Relaxed surfaces of ScZr3N (Pm-3m)

Miller indices refer to the conventional cell with roughly a = 4.6 Å. A slab's termination, or an adsorbate's site, needn't be the most stable one. Unless it was free, the lattice is the bulk crystal's, which may come from another functional.

A (100) slab (2 N, 2 Sc and 6 Zr atoms), relaxed in RPBE with the first 5 atoms held:
10
Lattice="4.5999 0 0 0 4.5999 0 0 0 21.8998" pbc="T T F"
Sc 0 0 6.246
Zr 2.3 2.3 6.424
Zr 2.3 0 8.55
Zr 0 2.3 8.55
N 2.3 2.3 8.55
Zr 2.3 2.3 10.844
Sc 0 0 10.874
Zr 2.3 0 13.061
Zr 0 2.3 13.061
N 2.3 2.3 13.297

A (100) slab (2 N, 2 Sc and 6 Zr atoms), relaxed in RPBE with the first 5 atoms held:
10
Lattice="4.5999 0 0 0 4.5999 0 0 0 21.8998" pbc="T T F"
N 2.3 2.3 6.106
Zr 2.3 0 6.346
Zr 0 2.3 6.346
Sc 0 0 8.55
Zr 2.3 2.3 8.55
N 2.3 2.3 10.783
Zr 2.3 0 10.965
Zr 0 2.3 10.965
Zr 2.3 2.3 12.992
Sc 0 0 13.209

A (100) slab with H added as an adsorbate (1 H, 4 N, 4 Sc and 12 Zr atoms), relaxed in RPBE with the first 10 atoms held:
21
Lattice="4.5999 4.5999 0 -4.5999 4.5999 0 0 0 21.8998" pbc="T T F"
N -2.3 2.3 6.106
N 2.3 2.3 6.106
Zr 0 2.3 6.346
Zr -2.3 4.6 6.346
Zr 2.3 4.6 6.346
Zr 0 6.9 6.346
Sc 0 0 8.55
Zr -2.3 2.3 8.55
Zr 2.3 2.3 8.55
Sc 0 4.6 8.55
N -2.298 2.302 10.776
N 2.286 2.286 10.813
Zr 2.306 4.6 10.946
Zr 0 6.905 10.946
Zr 0.003 2.301 10.979
Zr -2.299 4.602 10.979
Zr 2.378 2.378 13.047
Zr 2.291 6.891 12.976
Sc -0.006 4.594 13.186
Sc 4.55 4.55 13.28
H 3.4 3.4 14.554

A (100) slab with H added as an adsorbate (1 H, 4 N, 4 Sc and 12 Zr atoms), relaxed in RPBE with the first 10 atoms held:
21
Lattice="4.5999 4.5999 0 -4.5999 4.5999 0 0 0 21.8998" pbc="T T F"
N -2.3 2.3 6.106
N 2.3 2.3 6.106
Zr 0 2.3 6.346
Zr -2.3 4.6 6.346
Zr 2.3 4.6 6.346
Zr 0 6.9 6.346
Sc 0 0 8.55
Zr -2.3 2.3 8.55
Zr 2.3 2.3 8.55
Sc 0 4.6 8.55
N 2.3 2.311 10.801
N 2.3 6.889 10.801
Zr -2.298 4.6 10.861
Zr 0.001 2.299 10.975
Zr 2.301 4.6 11.02
Zr 0.001 6.901 10.975
Zr -2.3 2.433 13.011
Zr -2.3 6.767 13.011
Sc -4.589 4.6 13.231
Sc -0.007 4.6 13.232
H -2.302 4.6 14.094

A (100) slab with H added as an adsorbate (1 H, 4 N, 4 Sc and 12 Zr atoms), relaxed in RPBE with the first 10 atoms held:
21
Lattice="4.5999 4.5999 0 -4.5999 4.5999 0 0 0 21.8998" pbc="T T F"
N -2.3 2.3 6.106
N 2.3 2.3 6.106
Zr 0 2.3 6.346
Zr -2.3 4.6 6.346
Zr 2.3 4.6 6.346
Zr 0 6.9 6.346
Sc 0 0 8.55
Zr -2.3 2.3 8.55
Zr 2.3 2.3 8.55
Sc 0 4.6 8.55
N -2.3 2.3 10.781
N 2.3 2.3 10.78
Zr 0.004 2.3 10.987
Zr -2.3 4.604 10.987
Zr 2.3 4.595 10.987
Zr -0.004 6.9 10.987
Zr -2.3 2.3 12.989
Zr 2.3 2.3 13.061
Sc 0 0 13.247
Sc 0 4.6 13.247
H 2.3 2.3 15.073
